Relaxed structures from a DFT study of N on Si's site in SiGe (F-43m)

They can include metastable forms and reference structures, such as a clean host or a free molecule. Learned potentials proposed many of the starting structures, and made any amorphous part.

A periodic cell (Ge128NSi127, charge +1), relaxed in DD-r2SCAN (7.7% exact exchange):
256
Lattice="-11.0769 11.0769 11.0769 11.0769 -11.0769 11.0769 11.0769 11.0769 -11.0769" pbc="T T T"
Si 9.691 9.694 -9.69
Ge 8.305 8.31 -8.305
Ge 11.071 11.079 -8.302
Si 9.684 6.93 -6.916
Si 6.917 9.694 -6.917
Si 9.681 12.462 -6.912
Ge 8.302 5.544 -5.533
Ge 5.532 8.313 -5.53
Ge 11.073 8.31 -5.537
Ge 8.288 11.078 -5.519
Ge 5.539 13.849 -5.54
Si 12.455 6.895 -4.182
Si 4.161 15.238 -4.161
Si 4.151 4.159 -4.148
Si 9.684 4.161 -4.146
Si 6.917 6.929 -4.148
Si 4.144 9.701 -4.144
Si 9.686 9.694 -4.148
Si 6.894 12.467 -4.126
Ge 2.769 2.769 -2.769
Ge 8.306 2.772 -2.767
Ge 13.843 2.767 -2.768
Ge 5.532 5.547 -2.763
Ge 11.073 5.54 -2.767
Ge 16.609 5.533 -2.778
Ge 8.298 8.313 -2.764
Ge 13.844 8.289 -2.788
Ge 2.767 8.354 -2.723
Ge 5.492 11.079 -2.723
Si 9.691 1.387 -1.383
Si 15.23 1.382 -1.383
Si 6.917 4.159 -1.382
Si 12.459 4.154 -1.383
Si 17.994 4.152 -1.39
Si 4.144 6.933 -1.375
Si 9.686 6.929 -1.382
Si 15.228 6.917 -1.39
Si 6.913 9.701 -1.375
Si 12.461 9.682 -1.395
Si 1.349 9.751 -1.326
Si 4.095 12.496 -1.326
Si 1.419 15.172 -1.326
Ge 8.307 0 0
Ge 19.384 0 0
Ge 5.538 2.769 0
Ge 11.071 2.774 0.002
Ge 16.615 2.769 0
Ge 2.766 5.537 0.003
Ge 13.846 5.538 0
Ge 8.288 5.557 0.001
Ge 11.076 8.308 0
Ge 5.492 8.354 0.002
Ge 8.309 11.079 0.003
Ge 5.549 13.852 -0.006
Ge 2.775 16.627 -0.006
Ge 0.002 19.386 0.003
Ge 2.608 11.238 0.161
Ge 0.16 13.685 0.161
Si 4.153 -1.383 1.383
Si 1.384 1.385 1.385
Si 6.922 1.385 1.385
Si 12.461 1.385 1.385
Si 17.999 1.385 1.385
Si 4.153 4.152 1.387
Si 9.681 4.164 1.385
Si 15.241 4.165 1.384
Si 1.384 6.923 1.385
Si 12.461 6.923 1.385
Si 6.894 6.951 1.39
Si 9.693 9.692 1.387
Si -1.327 9.751 1.35
Si 4.095 9.751 1.42
N 1.384 12.461 1.385
Si 6.922 12.461 1.385
Si -1.327 15.172 1.419
Si 4.095 15.172 1.35
Si 1.384 17.999 1.385
Ge 0.16 11.238 2.608
Ge 2.608 13.685 2.608
Ge 2.766 -2.768 2.767
Ge 13.846 -2.769 2.77
Ge 5.538 0 2.77
Ge 11.071 -0.005 2.767
Ge 16.615 0 2.77
Ge -2.77 2.769 2.77
Ge 2.774 2.767 2.775
Ge 8.307 2.769 2.77
Ge 13.851 2.774 2.767
Ge 0.002 5.537 2.767
Ge 5.54 5.536 2.772
Ge 11.076 5.538 2.77
Ge 2.775 8.296 2.776
Ge 8.309 8.306 2.772
Ge -2.724 8.354 2.768
Ge 5.549 11.071 2.776
Ge 11.078 11.072 2.774
Ge -0.007 16.627 2.776
Ge 5.492 16.569 2.768
Si -1.376 6.933 4.145
Si -4.145 9.701 4.145
Si 1.419 9.751 4.095
Si 4.095 12.427 4.096
Si -1.327 12.496 4.095
Si 1.35 15.172 4.096
Si 6.913 15.221 4.145
Si 4.144 17.99 4.145
Si 15.228 -4.148 4.159
Si 1.382 -1.383 4.154
Si 6.917 -1.39 4.152
Si 12.459 -1.385 4.153
Si 4.164 1.384 4.165
Si 9.691 1.383 4.153
Si 15.23 1.387 4.153
Si -4.149 4.159 4.152
Si 1.386 4.152 4.154
Si 6.928 4.152 4.159
Si 12.463 4.154 4.153
Si 4.161 6.916 4.161
Si 9.694 6.918 4.159
Si 6.93 9.685 4.161
Si 12.461 9.682 4.165
Si -4.162 15.238 4.161
Ge 5.532 -2.778 5.533
Ge 11.073 -2.771 5.536
Ge 2.769 0 5.539
Ge 8.305 -0.003 5.536
Ge 13.843 0.002 5.537
Ge -0.001 2.769 5.539
Ge 11.079 2.767 5.537
Ge -2.764 5.547 5.533
Ge 2.772 5.536 5.54
Ge 8.313 5.533 5.547
Ge 13.848 5.54 5.537
Ge -5.53 8.313 5.533
Ge 5.543 8.302 5.544
Ge 0.001 8.354 5.492
Ge -2.724 11.079 5.492
Ge 2.775 11.071 5.55
Ge 8.309 11.074 5.54
Ge -5.541 13.849 5.54
Ge 5.492 13.845 5.492
Ge 2.767 16.569 5.492
Ge 13.844 -5.519 5.558
Ge 5.557 2.768 5.557
Ge 11.078 8.289 5.557
Ge -0.007 13.852 5.55
Si 6.917 -4.16 6.918
Si 4.151 -1.39 6.918
Si 9.684 -1.392 6.916
Si 1.384 1.385 6.923
Si 12.461 1.384 6.923
Si 9.701 4.145 6.933
Si -1.383 4.159 6.918
Si 4.159 4.152 6.929
Si -4.149 6.929 6.918
Si 6.928 6.917 6.929
Si 1.39 6.951 6.895
Si -6.918 9.694 6.918
Si -1.376 9.702 6.913
Si 4.161 9.685 6.93
Si 9.694 9.687 6.929
Si -4.126 12.467 6.895
Si 1.384 12.461 6.923
Si 6.894 12.456 6.895
Si 4.144 15.222 6.913
Si 12.455 -4.126 6.951
Si 6.95 1.379 6.951
Si 12.466 6.895 6.951
Ge 11.073 -5.541 8.306
Ge 8.302 -2.775 8.303
Ge -0.001 0 8.308
Ge 5.536 -0.003 8.306
Ge 11.07 -0.006 8.296
Ge -2.768 2.772 8.306
Ge 2.769 2.769 8.308
Ge 13.852 2.775 8.296
Ge -5.534 5.544 8.303
Ge 5.547 5.533 8.313
Ge 0.001 5.557 8.289
Ge -8.305 8.31 8.306
Ge -2.764 8.313 8.299
Ge 2.772 8.306 8.31
Ge 8.313 8.299 8.313
Ge -5.52 11.078 8.289
Ge 0.002 11.079 8.309
Ge 5.539 11.074 8.31
Ge 8.288 13.845 8.289
Ge 8.353 2.768 8.354
Ge 11.078 5.492 8.354
Si 12.459 -6.924 9.692
Si 9.684 -4.161 9.685
Si 6.915 -1.392 9.685
Si -1.384 1.387 9.692
Si 4.152 1.382 9.692
Si 6.932 4.145 9.702
Si -4.147 4.161 9.685
Si 1.384 4.164 9.682
Si -6.916 6.93 9.685
Si -1.383 6.929 9.687
Si 4.159 6.917 9.695
Si 9.701 6.913 9.702
Si -9.691 9.694 9.692
Si -4.149 9.694 9.687
Si 1.386 9.692 9.694
Si 6.928 9.687 9.694
Si -6.913 12.462 9.682
Si 9.681 12.461 9.682
Si 9.75 1.35 9.751
Ge 11.071 -8.31 11.072
Ge 8.305 -5.541 11.074
Ge 5.536 -2.771 11.074
Ge 11.07 -2.781 11.071
Ge 2.767 -0.005 11.072
Ge 8.296 -0.006 11.071
Ge 0.001 2.774 11.072
Ge 5.536 2.767 11.08
Ge -2.768 5.54 11.074
Ge 2.769 5.538 11.077
Ge 8.353 5.492 11.079
Ge -5.538 8.31 11.074
Ge -0.001 8.308 11.077
Ge 5.557 8.289 11.078
Ge -8.303 11.079 11.072
Ge 2.774 11.072 11.079
Si 9.691 -6.924 12.46
Si 6.951 -4.126 12.456
Si 4.152 -1.385 12.46
Si 1.384 1.385 12.462
Si 6.923 1.384 12.462
Si -1.384 4.154 12.46
Si 4.152 4.154 12.464
Si -4.183 6.895 12.456
Si 1.384 6.923 12.462
Si 6.95 6.895 12.467
Si -1.396 9.682 12.461
Si 4.164 9.682 12.462
Ge 5.557 -5.519 13.845
Ge 2.769 -2.769 13.846
Ge 5.536 0.002 13.844
Ge -2.768 2.767 13.844
Ge -0.001 5.538 13.846
Ge 5.536 5.54 13.849
Ge -2.789 8.289 13.845
Ge 2.767 2.774 13.852
Ge 8.296 2.775 13.853
Si 4.159 -4.148 15.229
Si -1.384 1.383 15.231
Si 4.152 1.387 15.231
Si 1.384 4.165 15.242
Si -1.391 6.918 15.229
Ge 2.769 0 16.615
Ge -0.001 2.769 16.615
Ge -2.779 5.533 16.61
Si 1.384 1.385 18
Si -1.391 4.152 17.995
Ge -0.001 0 19.385

A periodic cell (Ge128NSi127, net moment 1 μB), relaxed in DD-r2SCAN (7.7% exact exchange):
256
Lattice="-11.0769 11.0769 11.0769 11.0769 -11.0769 11.0769 11.0769 11.0769 -11.0769" pbc="T T T"
Si 9.692 9.691 -9.691
Ge 8.307 8.307 -8.305
Ge 11.073 11.078 -8.304
Si 9.69 6.923 -6.921
Si 6.919 9.692 -6.918
Si 12.46 9.691 -6.923
Si 9.684 12.461 -6.915
Ge 8.304 5.541 -5.535
Ge 5.533 8.313 -5.53
Ge 11.074 8.307 -5.538
Ge 8.292 11.079 -5.523
Ge 5.538 13.849 -5.537
Si 4.153 4.158 -4.15
Si 9.69 4.156 -4.153
Si 6.919 6.926 -4.15
Si 12.459 6.899 -4.178
Si 9.687 9.692 -4.15
Si 4.155 15.233 -4.154
Si 4.146 9.699 -4.142
Si 6.898 12.463 -4.129
Ge 2.769 2.77 -2.769
Ge 8.307 2.772 -2.77
Ge 5.532 5.547 -2.764
Ge 11.074 5.539 -2.77
Ge 16.609 5.533 -2.777
Ge 8.299 8.313 -2.764
Ge 13.844 8.292 -2.784
Ge 2.772 13.85 -2.767
Ge 2.762 8.35 -2.727
Ge 5.496 11.084 -2.727
Si 9.692 1.386 -1.385
Si 15.23 1.383 -1.385
Si 1.383 4.155 -1.384
Si 6.919 4.158 -1.384
Si 12.46 4.153 -1.385
Si 17.996 4.154 -1.389
Si 4.146 6.935 -1.377
Si 9.687 6.926 -1.384
Si 15.23 6.92 -1.389
Si 6.911 9.7 -1.377
Si 12.461 9.684 -1.393
Si 1.371 9.753 -1.324
Si 4.093 12.475 -1.324
Si 1.397 15.17 -1.324
Ge 8.307 0 -0.001
Ge 19.384 -0.001 0
Ge 5.538 2.77 0
Ge 11.073 2.773 0.001
Ge 16.615 2.77 -0.001
Ge 2.766 5.541 0.003
Ge 13.846 5.538 -0.001
Ge 8.292 5.554 0.002
Ge 11.075 8.308 0
Ge 5.496 8.35 0.007
Ge 8.305 11.079 0.003
Ge 5.536 13.85 -0.003
Ge 2.772 16.613 -0.003
Ge 0.002 19.382 0.003
Ge 2.611 11.234 0.158
Ge 0.157 13.689 0.158
Si 4.153 -1.386 1.384
Si 1.384 1.385 1.385
Si 6.922 1.385 1.385
Si 12.461 1.385 1.385
Si 17.999 1.385 1.385
Si -1.385 4.155 1.384
Si 4.153 4.155 1.386
Si 9.683 4.162 1.385
Si 15.238 4.162 1.385
Si 1.384 6.929 1.385
Si 6.898 6.947 1.387
Si 12.461 6.923 1.385
Si 9.691 9.692 1.386
Si -1.324 9.753 1.372
Si 4.092 9.753 1.398
N 1.384 12.461 1.385
Si 6.916 12.461 1.385
Si -1.324 15.17 1.398
Si 4.093 15.17 1.372
Si 1.384 17.993 1.385
Ge 0.157 11.234 2.612
Ge 2.611 13.689 2.612
Ge 13.846 -2.769 2.77
Ge 5.538 -0.001 2.77
Ge 11.073 -0.004 2.769
Ge 16.615 0 2.77
Ge -2.77 2.77 2.77
Ge 2.772 2.768 2.773
Ge 8.307 2.77 2.77
Ge 13.849 2.773 2.769
Ge 0.002 5.541 2.767
Ge 5.538 5.539 2.772
Ge 11.076 5.538 2.77
Ge -2.728 8.35 2.763
Ge 2.772 8.309 2.773
Ge 8.306 8.307 2.772
Ge 5.536 11.073 2.773
Ge 11.077 11.073 2.773
Ge -2.768 13.85 2.773
Ge 8.305 13.844 2.767
Ge -0.004 16.613 2.773
Ge 5.496 16.573 2.763
Ge 2.766 19.382 2.767
Si -1.378 6.935 4.147
Si -4.142 9.7 4.147
Si 1.397 9.753 4.093
Si 4.093 12.448 4.093
Si -1.325 12.475 4.093
Si 1.371 15.17 4.094
Si 6.911 15.223 4.147
Si 4.146 17.988 4.147
Si 15.23 -4.15 4.158
Si 6.919 -1.389 4.154
Si 12.46 -1.384 4.155
Si 4.161 1.385 4.162
Si 9.692 1.384 4.155
Si 15.23 1.386 4.155
Si -4.151 4.158 4.154
Si 1.385 4.155 4.154
Si 6.926 4.154 4.158
Si 12.462 4.154 4.155
Si 4.155 6.923 4.156
Si 9.692 6.92 4.158
Si 6.923 9.69 4.156
Si 12.461 9.684 4.162
Si 9.691 12.46 4.154
Si -4.155 15.233 4.156
Ge 5.532 -2.778 5.533
Ge 11.074 -2.77 5.54
Ge 2.769 -0.001 5.539
Ge 8.307 -0.003 5.54
Ge 13.843 0.002 5.541
Ge -0.001 2.77 5.539
Ge 11.079 2.767 5.541
Ge -2.764 5.547 5.533
Ge 2.771 5.539 5.539
Ge 8.313 5.533 5.547
Ge 13.848 5.539 5.54
Ge -5.531 8.313 5.533
Ge 5.541 8.305 5.542
Ge 0.006 8.35 5.496
Ge -2.728 11.084 5.497
Ge 2.772 11.073 5.537
Ge 8.306 11.074 5.539
Ge -5.538 13.849 5.539
Ge -0.004 13.85 5.537
Ge 5.496 13.839 5.497
Ge 2.762 16.573 5.497
Ge 13.844 -5.523 5.554
Ge 5.553 2.767 5.554
Ge 11.078 8.292 5.554
Si 6.919 -4.158 6.92
Si 12.459 -4.13 6.947
Si 4.153 -1.389 6.92
Si 9.69 -1.387 6.923
Si 1.384 1.385 6.923
Si 6.946 1.382 6.947
Si 12.461 1.384 6.93
Si 9.699 4.146 6.935
Si -1.385 4.158 6.92
Si 4.157 4.154 6.927
Si -4.151 6.927 6.92
Si 1.386 6.947 6.899
Si 6.926 6.919 6.927
Si 12.463 6.899 6.948
Si -6.919 9.692 6.92
Si -1.378 9.7 6.911
Si 4.155 9.69 6.924
Si 9.692 9.688 6.927
Si -4.13 12.464 6.899
Si 1.384 12.461 6.917
Si 6.898 12.459 6.899
Si 4.146 15.223 6.911
Ge 11.074 -5.538 8.307
Ge 8.304 -2.772 8.305
Ge -0.001 0 8.308
Ge 5.539 -0.003 8.308
Ge 11.073 -0.004 8.31
Ge -2.771 2.772 8.308
Ge 2.77 2.77 8.308
Ge -5.536 5.541 8.305
Ge 5.546 5.533 8.313
Ge 0.001 5.554 8.293
Ge -8.306 8.307 8.308
Ge -2.764 8.313 8.299
Ge 2.771 8.307 8.307
Ge 8.313 8.299 8.313
Ge -5.524 11.079 8.293
Ge 0.002 11.079 8.305
Ge 5.538 11.074 8.307
Ge 2.766 13.844 8.305
Ge 8.292 13.844 8.293
Ge 8.349 2.762 8.35
Ge 11.083 5.496 8.35
Si 9.69 -4.154 9.69
Si 6.922 -1.387 9.69
Si -1.386 1.386 9.693
Si 4.154 1.383 9.693
Si 6.935 4.146 9.7
Si -4.154 4.156 9.69
Si 1.384 4.162 9.684
Si -6.922 6.923 9.69
Si -1.385 6.926 9.688
Si 4.158 6.92 9.693
Si 9.699 6.911 9.7
Si -9.692 9.691 9.693
Si -4.151 9.692 9.688
Si 1.385 9.692 9.692
Si 6.926 9.688 9.693
Si -6.915 12.461 9.684
Si 9.684 12.462 9.684
Si 9.752 1.371 9.753
Ge 11.073 -8.308 11.073
Ge 8.307 -5.538 11.075
Ge 5.539 -2.77 11.075
Ge 11.073 -2.768 11.074
Ge 2.768 -0.004 11.073
Ge 8.309 -0.004 11.074
Ge 0 2.773 11.073
Ge 5.54 2.767 11.08
Ge -2.771 5.539 11.075
Ge 2.77 5.538 11.077
Ge 8.349 5.496 11.084
Ge -5.539 8.307 11.075
Ge -0.001 8.308 11.076
Ge 5.553 8.292 11.079
Ge -8.305 11.078 11.073
Ge 2.772 11.073 11.078
Si 6.947 -4.13 12.46
Si 4.154 -1.384 12.461
Si 1.384 1.385 12.462
Si 6.929 1.384 12.462
Si -1.386 4.153 12.461
Si 4.154 4.153 12.463
Si -4.179 6.899 12.46
Si 1.384 6.923 12.462
Si 6.946 6.899 12.464
Si -1.393 9.684 12.462
Si 4.161 9.684 12.462
Ge 5.553 -5.523 13.845
Ge 2.77 -2.769 13.847
Ge 5.54 0.002 13.844
Ge -0.002 5.538 13.847
Ge 5.539 5.539 13.849
Ge -2.785 8.292 13.845
Ge 2.768 2.773 13.85
Si 4.158 -4.15 15.231
Si 4.154 1.386 15.231
Si 1.384 4.162 15.239
Si -1.389 6.92 15.231
Ge 2.77 0 16.616
Ge -0.002 2.77 16.616
Ge -2.778 5.533 16.61
Si 1.384 1.385 18
Si -1.39 4.154 17.997
Ge -0.001 -0.001 19.385

A periodic cell (Ge128NSi127, charge -1), relaxed in DD-r2SCAN (7.7% exact exchange):
256
Lattice="-11.0769 11.0769 11.0769 11.0769 -11.0769 11.0769 11.0769 11.0769 -11.0769" pbc="T T T"
Ge 8.303 8.303 -8.304
Ge 11.069 11.075 -8.301
Si 6.918 9.691 -6.915
Si 12.459 9.684 -6.925
Si 9.676 12.458 -6.908
Ge 5.528 8.318 -5.521
Ge 11.07 8.294 -5.549
Ge 8.28 11.079 -5.511
Ge 5.527 13.852 -5.525
Si 4.161 4.157 -4.156
Si 6.921 6.924 -4.154
Si 12.462 6.88 -4.197
Si 9.689 9.685 -4.156
Si 4.139 9.707 -4.131
Si 6.879 12.461 -4.11
Si 4.136 15.224 -4.133
Ge 2.774 2.771 -2.772
Ge 5.531 5.549 -2.766
Ge 11.075 5.538 -2.775
Ge 16.608 5.536 -2.78
Ge 8.296 8.315 -2.766
Ge 13.844 8.281 -2.796
Ge 11.074 11.071 -2.772
Ge 8.301 13.848 -2.768
Ge 5.533 16.616 -2.769
Ge 2.751 8.385 -2.693
Ge 5.46 11.094 -2.693
Si 15.228 1.389 -1.382
Si 1.385 4.155 -1.386
Si 6.92 4.156 -1.388
Si 12.462 4.156 -1.386
Si 4.147 6.939 -1.376
Si 9.689 6.926 -1.388
Si 6.906 9.699 -1.376
Si 12.464 9.678 -1.4
Si 9.69 12.46 -1.386
Si 6.919 15.231 -1.384
Si 4.136 17.979 -1.377
Si 1.387 20.763 -1.383
Si 1.36 9.802 -1.272
Si 4.044 12.486 -1.272
Ge 13.839 0.007 0.002
Ge 19.387 -0.001 0.007
Ge -0.001 2.77 -0.001
Ge 5.539 2.767 -0.003
Ge 11.076 2.77 -0.001
Ge 16.616 2.772 0.003
Ge 2.767 5.542 0.001
Ge 8.31 5.536 -0.001
Ge 13.851 5.541 -0.002
Ge 0 8.308 0.001
Ge 5.54 8.306 0.011
Ge 11.079 8.306 -0.003
Ge 8.303 11.078 0.001
Ge 5.537 13.845 0.001
Ge 2.725 16.576 -0.028
Ge 0.103 13.743 0.104
Ge 2.674 11.171 0.305
Si 15.221 -1.376 1.388
Si 1.38 1.381 1.381
Si 6.922 1.381 1.384
Si 12.457 1.388 1.389
Si 17.999 1.385 1.389
Si -1.387 4.155 1.386
Si 4.151 4.152 1.38
Si 9.693 4.153 1.386
Si 15.245 4.169 1.388
Si 1.391 6.929 1.392
Si 6.927 6.919 1.388
Si 12.465 6.923 1.384
Si 4.171 9.675 1.425
Si 9.694 9.694 1.38
Si -1.273 9.802 1.36
Si 6.917 12.455 1.392
Si 4.044 15.118 1.361
Si 1.379 17.978 1.379
Si -1.384 20.763 1.388
N 1.886 11.959 1.887
Ge 0.304 11.171 2.675
Ge 2.674 13.541 2.675
Ge -0.029 16.576 2.725
Ge 13.844 -2.766 2.775
Ge 5.535 -0.006 2.768
Ge 11.069 -0.007 2.772
Ge 16.612 0.002 2.775
Ge -2.773 2.771 2.775
Ge 2.762 2.768 2.763
Ge 8.31 2.763 2.77
Ge 13.853 2.777 2.772
Ge 0 5.542 2.768
Ge 5.544 5.527 2.767
Ge 11.083 5.535 2.77
Ge 2.794 8.281 2.794
Ge 8.319 8.301 2.767
Ge -2.694 8.385 2.752
Ge 5.564 11.052 2.795
Ge 8.303 13.845 2.768
Ge 5.46 16.54 2.752
Ge 2.759 19.373 2.759
Si -1.273 12.486 4.045
Si 1.36 15.118 4.045
Si 4.144 1.382 4.145
Si -1.377 6.939 4.148
Si -4.132 9.707 4.14
Si -4.133 15.224 4.137
Si 6.906 15.223 4.148
Si -1.378 17.979 4.137
Si 4.139 17.978 4.14
Si 9.689 -4.151 4.161
Si 15.232 -4.149 4.162
Si 6.918 -1.393 4.156
Si 12.459 -1.382 4.162
Si 9.693 1.381 4.16
Si 15.228 1.386 4.162
Si 6.924 4.147 4.151
Si -4.157 4.157 4.161
Si 1.38 4.152 4.152
Si 12.464 4.153 4.16
Si 4.167 6.898 4.168
Si 9.699 6.922 4.151
Si 1.425 9.675 4.172
Si 6.947 9.679 4.168
Si 4.171 12.421 4.172
Ge 5.528 -2.786 5.529
Ge 2.767 -0.006 5.536
Ge 8.303 -0.004 5.543
Ge -0.004 2.767 5.54
Ge 5.527 2.765 5.528
Ge 11.075 2.77 5.548
Ge -2.767 5.549 5.532
Ge 2.767 5.527 5.545
Ge 8.306 5.54 5.53
Ge 13.849 5.542 5.543
Ge -5.522 8.318 5.529
Ge 0.011 8.306 5.541
Ge 5.545 8.301 5.545
Ge 11.081 8.319 5.528
Ge -2.694 11.094 5.461
Ge 8.319 11.079 5.545
Ge 0 13.846 5.538
Ge 5.54 13.835 5.541
Ge -5.525 13.852 5.527
Ge 2.751 16.54 5.461
Ge -2.77 16.616 5.534
Ge 13.844 -5.511 5.566
Ge 11.07 -2.758 5.552
Ge 13.835 0.01 5.551
Ge 2.794 11.052 5.565
Si 9.689 -6.92 6.92
Si 6.921 -4.153 6.922
Si 4.155 -1.393 6.919
Si 9.699 -1.367 6.944
Si 1.384 1.381 6.923
Si 6.91 1.39 6.911
Si 12.456 1.39 6.946
Si 4.15 4.147 6.924
Si -1.388 4.156 6.92
Si 9.681 4.164 6.918
Si -4.155 6.924 6.922
Si 1.387 6.919 6.928
Si 6.926 6.92 6.926
Si 12.455 6.935 6.911
Si -6.916 9.691 6.919
Si -1.377 9.699 6.907
Si 4.167 9.678 6.948
Si 9.699 9.695 6.924
Si -4.111 12.461 6.88
Si 1.391 12.455 6.918
Si 6.927 12.459 6.928
Si -1.385 15.231 6.919
Si 4.147 15.223 6.907
Si 12.462 -4.11 6.966
Ge 8.31 -8.306 8.31
Ge 11.075 -5.533 8.309
Ge 8.307 -2.765 8.308
Ge 5.543 -0.004 8.304
Ge 11.048 0.044 8.347
Ge 2.77 2.763 8.311
Ge 8.289 2.777 8.29
Ge 13.802 2.798 8.347
Ge -0.002 5.536 8.31
Ge 5.529 5.54 8.306
Ge 11.069 5.556 8.29
Ge -8.305 8.303 8.304
Ge -2.767 8.315 8.297
Ge 2.767 8.301 8.32
Ge 8.306 8.317 8.306
Ge -5.512 11.078 8.28
Ge 0 11.078 8.304
Ge 5.544 11.079 8.32
Ge -2.769 13.848 8.302
Ge 2.767 13.845 8.304
Si 9.693 -9.694 9.694
Si 6.92 -6.92 9.69
Si 4.161 -4.151 9.689
Si 9.692 -4.15 9.693
Si 6.943 -1.367 9.699
Si 4.159 1.381 9.693
Si 9.708 1.495 9.709
Si 12.35 4.137 9.709
Si 1.385 4.153 9.694
Si 6.917 4.164 9.682
Si -1.388 6.926 9.69
Si 4.15 6.922 9.699
Si 9.681 6.929 9.682
Si -4.157 9.685 9.689
Si 1.38 9.694 9.695
Si 6.924 9.695 9.699
Si -6.909 12.458 9.677
Si -1.387 12.46 9.691
Ge 8.347 0.044 11.048
Ge 8.308 -5.533 11.076
Ge 5.551 -2.758 11.071
Ge 2.771 -0.007 11.07
Ge -0.001 2.77 11.076
Ge 5.547 2.77 11.076
Ge -2.775 5.538 11.076
Ge 2.77 5.535 11.084
Ge 8.289 5.556 11.07
Ge -5.55 8.294 11.071
Ge -0.004 8.306 11.079
Ge 5.527 8.319 11.082
Ge 11.075 8.299 11.076
Ge -8.301 11.075 11.07
Ge -2.773 11.071 11.075
Si 9.708 4.137 12.351
Si 6.966 -4.11 12.463
Si 4.161 -1.382 12.46
Si 1.388 1.388 12.458
Si 6.945 1.39 12.456
Si -1.387 4.156 12.463
Si 4.159 4.153 12.465
Si -4.198 6.88 12.463
Si 1.384 6.923 12.466
Si 6.91 6.935 12.456
Si -6.926 9.684 12.46
Si -1.401 9.678 12.465
Ge 5.565 -5.511 13.845
Ge 2.775 -2.766 13.845
Ge 0.001 0.007 13.84
Ge 5.55 0.01 13.836
Ge 8.347 2.798 13.802
Ge 5.543 5.542 13.85
Ge -2.797 8.281 13.845
Ge 2.771 2.777 13.853
Ge -0.003 5.541 13.852
Si 4.161 -4.149 15.233
Si 1.387 -1.376 15.222
Si -1.383 1.389 15.229
Si 4.161 1.386 15.228
Si 1.387 4.169 15.245
Ge 2.775 0.002 16.613
Ge 0.002 2.772 16.617
Ge -2.781 5.536 16.608
Si 1.388 1.385 18
Ge 0.006 -0.001 19.388
